Relaxed point defects in YCoNi4 (Cmmm)

Each is one defect in a periodic cell, named by the atoms that it adds and removes. Nearby atoms may have rearranged, and its site needn't be the most stable one. Unless it was free, the lattice is the bulk crystal's, which may come from another functional.

One interstitial H atom (Co6HNi24Y6, net moment 19.8 μB), relaxed in r2SCAN with the lattice free:
37
Lattice="0 0 -7.8689 -7.4311 4.0756 3.9345 -14.7888 16.4335 15.7379" pbc="T T T"
Ni -4.902 2.742 -3.932
Y -7.397 4.065 -3.928
Co -4.935 4.084 -1.965
Ni -8.652 6.124 -1.928
Ni -4.993 2.769 0.003
Ni -4.971 5.43 0.003
Ni -7.254 6.929 -0.006
Y -9.851 8.182 0
H -8.652 6.124 0.258
Ni -8.652 6.124 1.943
Co -4.938 4.088 1.97
Ni -6.139 6.159 2.007
Ni -11.105 10.234 1.988
Ni -4.879 5.403 3.938
Ni -7.462 6.854 3.94
Y -9.907 8.182 3.941
Ni -6.146 6.15 5.869
Ni -11.104 10.239 5.887
Co -14.801 12.298 5.92
Ni -13.557 14.371 5.922
Y -12.393 12.277 7.872
Ni -14.856 13.63 7.872
Ni -17.237 15.051 7.872
Co -14.809 12.293 9.826
Ni -13.558 14.366 9.821
Co -17.283 16.388 9.826
Ni -16.046 14.34 9.863
Y -12.269 12.328 11.807
Ni -14.772 13.613 11.807
Ni -17.321 15.068 11.807
Y -14.811 16.424 11.803
Ni -17.407 17.677 11.797
Ni -16.046 14.34 13.75
Co -17.292 16.382 13.789
Ni -18.523 18.446 13.811
Ni -17.2 17.751 15.743
Ni -18.516 18.455 17.673
